Relaxed surfaces of Ta4MoAs4 (I4/m)

Miller indices refer to the conventional cell with roughly a = 9.8 Å, c = 3.4 Å. A slab's termination, or an adsorbate's site, needn't be the most stable one. Unless it was free, the lattice is the bulk crystal's, which may come from another functional.

A (110) slab (8 As, 2 Mo and 8 Ta atoms), relaxed in RPBE:
18
Lattice="3.4826 0 0 1.7413 6.9682 0 0 0 26.5704" pbc="T T F"
As 1.741 5.384 7.422
Ta 1.741 0.385 7.794
As 3.483 2.343 8.14
Ta 3.483 4.663 9.334
Mo 1.741 6.923 9.786
Ta 1.741 2.228 10.228
As 1.741 4.615 11.4
As 3.483 1.59 12.12
Ta 3.483 6.501 12.06
Ta 3.483 0.467 14.51
As 3.483 5.378 14.45
As 1.741 2.353 15.171
Ta 1.741 4.741 16.343
Mo 1.741 0.046 16.784
Ta 3.483 2.305 17.237
As 3.483 4.625 18.43
Ta 1.741 6.583 18.776
As 1.741 1.584 19.148

A (110) slab with H added as an adsorbate (16 As, 1 H, 4 Mo and 16 Ta atoms), relaxed in RPBE with the first 24 atoms held:
37
Lattice="6.9651 0 0 1.7413 6.9682 0 0 0 26.5704" pbc="T T F"
As 1.741 5.384 6.172
As 5.224 5.384 6.172
Ta 1.741 0.385 6.544
Ta 5.224 0.385 6.544
As 3.483 2.343 6.89
As 6.965 2.343 6.89
Ta 3.483 4.663 8.084
Ta 6.965 4.663 8.084
Mo 1.741 6.923 8.536
Mo 5.224 6.923 8.536
Ta 1.741 2.228 8.978
Ta 5.224 2.228 8.978
As 1.741 4.615 10.15
As 5.224 4.615 10.15
Ta 3.483 6.501 10.81
Ta 6.965 6.501 10.81
As 3.483 1.59 10.87
As 6.965 1.59 10.87
As 3.483 5.378 13.2
As 6.965 5.378 13.2
Ta 3.483 0.467 13.26
Ta 6.965 0.467 13.26
As 1.741 2.353 13.921
As 5.224 2.353 13.921
Ta 5.225 4.749 15.082
Ta 1.74 4.759 15.096
Mo 1.751 0.031 15.519
Mo 5.216 0.032 15.52
Ta 3.483 2.277 15.986
Ta 6.967 2.281 15.975
As 3.489 4.619 17.175
As 6.959 4.621 17.178
Ta 5.221 6.557 17.534
Ta 1.742 6.528 17.708
As 1.732 1.552 17.877
As 5.232 1.551 17.878
H 1.746 5.862 19.391

A (110) slab with H added as an adsorbate (16 As, 1 H, 4 Mo and 16 Ta atoms), relaxed in RPBE with the first 24 atoms held:
37
Lattice="6.9651 0 0 1.7413 6.9682 0 0 0 26.5704" pbc="T T F"
As 1.741 5.384 6.172
As 5.224 5.384 6.172
Ta 1.741 0.385 6.544
Ta 5.224 0.385 6.544
As 3.483 2.343 6.89
As 6.965 2.343 6.89
Ta 3.483 4.663 8.084
Ta 6.965 4.663 8.084
Mo 1.741 6.923 8.536
Mo 5.224 6.923 8.536
Ta 1.741 2.228 8.978
Ta 5.224 2.228 8.978
As 1.741 4.615 10.15
As 5.224 4.615 10.15
Ta 3.483 6.501 10.81
Ta 6.965 6.501 10.81
As 3.483 1.59 10.87
As 6.965 1.59 10.87
As 3.483 5.378 13.2
As 6.965 5.378 13.2
Ta 3.483 0.467 13.26
Ta 6.965 0.467 13.26
As 1.741 2.353 13.921
As 5.224 2.353 13.921
Ta 1.703 4.752 15.082
Ta 5.261 4.751 15.097
Mo 1.714 0.046 15.541
Mo 5.246 0.001 15.516
Ta 3.533 2.193 15.964
Ta 6.915 2.297 15.996
As 3.486 4.484 17.066
As 6.956 4.712 17.208
Ta 1.968 6.513 17.681
Ta 5 6.545 17.667
As 1.726 1.744 17.832
As 5.236 1.383 17.903
H 3.494 6.312 19.004

A (110) slab with OH added as an adsorbate (16 As, 1 H, 4 Mo, 1 O and 16 Ta atoms), relaxed in RPBE with the first 24 atoms held:
38
Lattice="6.9651 0 0 1.7413 6.9682 0 0 0 26.5704" pbc="T T F"
As 1.741 5.384 6.172
As 5.224 5.384 6.172
Ta 1.741 0.385 6.544
Ta 5.224 0.385 6.544
As 3.483 2.343 6.89
As 6.965 2.343 6.89
Ta 3.483 4.663 8.084
Ta 6.965 4.663 8.084
Mo 1.741 6.923 8.536
Mo 5.224 6.923 8.536
Ta 1.741 2.228 8.978
Ta 5.224 2.228 8.978
As 1.741 4.615 10.15
As 5.224 4.615 10.15
Ta 3.483 6.501 10.81
Ta 6.965 6.501 10.81
As 3.483 1.59 10.87
As 6.965 1.59 10.87
As 3.483 5.378 13.2
As 6.965 5.378 13.2
Ta 3.483 0.467 13.26
Ta 6.965 0.467 13.26
As 1.741 2.353 13.921
As 5.224 2.353 13.921
Ta 5.226 4.748 15.075
Ta 1.741 4.754 15.092
Mo 1.73 0.027 15.519
Mo 5.245 0.027 15.528
Ta 3.481 2.264 15.961
Ta 6.968 2.262 15.989
As 3.498 4.618 17.158
As 6.952 4.625 17.163
Ta 5.218 6.563 17.52
Ta 1.738 6.506 17.817
As 1.742 1.551 17.871
As 5.222 1.552 17.874
O 1.789 6.105 19.727
H 8.003 5.925 20.31
